Relaxed structures from a DFT study of C2H2 adsorbed on Si-terminated NiSi2(111)

They can include metastable forms and reference structures, such as a clean host or a free molecule. Learned potentials proposed many of the starting structures, and made any amorphous part.

A slab (C2H2Ni36Si72), relaxed in rev-vdW-DF2 with the first 54 atoms held:
112
Lattice="11.5344 0 0 -5.7672 9.9891 0 0 0 27.5" pbc="T T F"
Si 0 2.22 6
Si 3.845 2.22 6
Si 7.69 2.22 6
Si -1.922 5.55 6
Si 1.922 5.55 6
Si 5.767 5.55 6
Si -3.845 8.879 6
Si 0 8.879 6
Si 3.845 8.879 6
Ni 1.922 1.11 6.785
Ni 5.767 1.11 6.785
Ni 9.612 1.11 6.785
Ni 0 4.44 6.785
Ni 3.845 4.44 6.785
Ni 7.69 4.44 6.785
Ni -1.922 7.769 6.785
Ni 1.922 7.769 6.785
Ni 5.767 7.769 6.785
Si 0 0 7.57
Si 3.845 0 7.57
Si 7.69 0 7.57
Si -1.922 3.33 7.57
Si 1.922 3.33 7.57
Si 5.767 3.33 7.57
Si -3.845 6.659 7.57
Si 0 6.659 7.57
Si 3.845 6.659 7.57
Si 1.922 1.11 9.139
Si 5.767 1.11 9.139
Si 9.612 1.11 9.139
Si 0 4.44 9.139
Si 3.845 4.44 9.139
Si 7.69 4.44 9.139
Si -1.922 7.769 9.139
Si 1.922 7.769 9.139
Si 5.767 7.769 9.139
Ni 0 0 9.924
Ni 3.845 0 9.924
Ni 7.69 0 9.924
Ni -1.922 3.33 9.924
Ni 1.922 3.33 9.924
Ni 5.767 3.33 9.924
Ni -3.845 6.659 9.924
Ni 0 6.659 9.924
Ni 3.845 6.659 9.924
Si 0 2.22 10.709
Si 3.845 2.22 10.709
Si 7.69 2.22 10.709
Si -1.922 5.55 10.709
Si 1.922 5.55 10.709
Si 5.767 5.55 10.709
Si -3.845 8.879 10.709
Si 0 8.879 10.709
Si 3.845 8.879 10.709
Si -1.894 3.299 12.277
Si 1.956 3.314 12.273
Si 5.804 3.302 12.277
Si 0.026 6.638 12.268
Si 3.882 6.639 12.267
Si -3.812 6.652 12.274
Si -5.736 9.979 12.273
Si -1.889 9.979 12.273
Si 1.953 9.965 12.27
Ni 0.031 8.856 13.049
Ni 3.88 8.858 13.048
Ni 0.04 2.204 13.079
Ni 3.876 2.204 13.079
Ni 7.724 2.181 13.084
Ni -1.9 5.522 13.052
Ni 1.957 5.535 13.053
Ni 5.812 5.526 13.053
Ni -3.81 8.886 13.086
Si 0.033 4.43 13.843
Si 3.887 4.43 13.843
Si -1.887 7.74 13.832
Si 5.804 7.742 13.834
Si 1.961 7.753 13.842
Si 1.961 1.117 13.9
Si 5.797 1.077 13.87
Si 9.657 1.078 13.872
Si 7.726 4.402 13.854
Si -1.898 5.517 15.43
Si 1.976 5.516 15.417
Si 5.852 5.519 15.43
Si 0.093 8.806 15.419
Si 3.86 8.807 15.416
Si -3.791 8.892 15.44
Si 7.745 2.134 15.475
Si 0.034 2.213 15.457
Si 3.923 2.214 15.457
Ni 0.015 4.438 16.144
Ni 3.941 4.44 16.144
Ni -1.885 7.738 16.131
Ni 5.841 7.74 16.135
Ni 5.793 1.02 16.187
Ni 9.698 1.02 16.188
Ni 1.979 1.221 16.221
Ni 7.745 4.365 16.162
Ni 1.978 7.698 16.164
Si -1.867 3.263 16.903
Si 5.819 3.264 16.905
Si 1.978 3.48 16.919
Si -3.791 6.6 16.897
Si 0.024 6.648 16.886
Si 3.929 6.649 16.882
Si -5.683 9.888 16.925
Si -1.897 9.889 16.923
Si 1.978 9.923 16.929
C 1.272 0.638 18.172
C 2.679 0.637 18.173
H 0.804 1.362 18.86
H 3.147 1.359 18.861

A slab (C2H2Ni36Si72), relaxed in rev-vdW-DF2 with the first 54 atoms held:
112
Lattice="11.5344 0 0 -5.7672 9.9891 0 0 0 27.5" pbc="T T F"
Si 0 2.22 6
Si 3.845 2.22 6
Si 7.69 2.22 6
Si -1.922 5.55 6
Si 1.922 5.55 6
Si 5.767 5.55 6
Si -3.845 8.879 6
Si 0 8.879 6
Si 3.845 8.879 6
Ni 1.922 1.11 6.785
Ni 5.767 1.11 6.785
Ni 9.612 1.11 6.785
Ni 0 4.44 6.785
Ni 3.845 4.44 6.785
Ni 7.69 4.44 6.785
Ni -1.922 7.769 6.785
Ni 1.922 7.769 6.785
Ni 5.767 7.769 6.785
Si 0 0 7.57
Si 3.845 0 7.57
Si 7.69 0 7.57
Si -1.922 3.33 7.57
Si 1.922 3.33 7.57
Si 5.767 3.33 7.57
Si -3.845 6.659 7.57
Si 0 6.659 7.57
Si 3.845 6.659 7.57
Si 1.922 1.11 9.139
Si 5.767 1.11 9.139
Si 9.612 1.11 9.139
Si 0 4.44 9.139
Si 3.845 4.44 9.139
Si 7.69 4.44 9.139
Si -1.922 7.769 9.139
Si 1.922 7.769 9.139
Si 5.767 7.769 9.139
Ni 0 0 9.924
Ni 3.845 0 9.924
Ni 7.69 0 9.924
Ni -1.922 3.33 9.924
Ni 1.922 3.33 9.924
Ni 5.767 3.33 9.924
Ni -3.845 6.659 9.924
Ni 0 6.659 9.924
Ni 3.845 6.659 9.924
Si 0 2.22 10.709
Si 3.845 2.22 10.709
Si 7.69 2.22 10.709
Si -1.922 5.55 10.709
Si 1.922 5.55 10.709
Si 5.767 5.55 10.709
Si -3.845 8.879 10.709
Si 0 8.879 10.709
Si 3.845 8.879 10.709
Si 3.873 0.004 12.271
Si -1.887 3.311 12.281
Si 1.974 3.292 12.272
Si 5.811 3.318 12.28
Si -3.81 6.643 12.281
Si 0.028 6.636 12.276
Si 3.883 6.627 12.275
Si -5.735 9.97 12.268
Si 1.947 9.982 12.274
Ni 1.963 5.493 13.04
Ni 0.008 8.879 13.038
Ni 3.882 8.861 13.05
Ni 0.047 2.19 13.052
Ni 3.911 2.213 13.113
Ni 7.729 2.198 13.068
Ni -1.886 5.531 13.064
Ni 5.804 5.534 13.066
Ni -3.811 8.875 13.051
Si 1.943 7.739 13.698
Si 9.657 1.09 13.844
Si -1.901 7.754 13.849
Si 5.809 7.752 13.84
Si 1.977 1.099 13.864
Si 5.829 1.085 13.919
Si 0.035 4.402 13.851
Si 3.894 4.435 13.915
Si 7.725 4.417 13.868
Si 0.068 2.161 15.434
Si 1.97 5.467 15.441
Si 3.864 8.823 15.421
Si -3.803 8.867 15.432
Si 0.012 8.859 15.44
Si 3.96 2.217 15.508
Si 7.761 2.191 15.477
Si -1.86 5.517 15.451
Si 5.836 5.524 15.475
Ni 1.877 7.675 15.901
Ni 9.676 1.057 16.134
Ni 5.812 7.749 16.129
Ni 2.023 1.099 16.173
Ni 0.045 4.359 16.158
Ni 7.761 4.412 16.172
Ni -1.91 7.746 16.156
Ni 5.891 1.058 16.258
Ni 3.922 4.468 16.256
Si -1.869 3.264 16.89
Si 1.989 3.321 16.9
Si -3.818 6.64 16.885
Si 0.042 6.617 16.858
Si -5.698 9.962 16.877
Si -1.837 9.95 16.901
Si 5.845 3.307 16.953
Si 3.786 6.787 16.974
Si 2.063 9.774 16.974
C 3.397 7.768 18.571
C 2.712 8.948 18.573
H 3.865 7.436 19.51
H 2.653 9.516 19.513
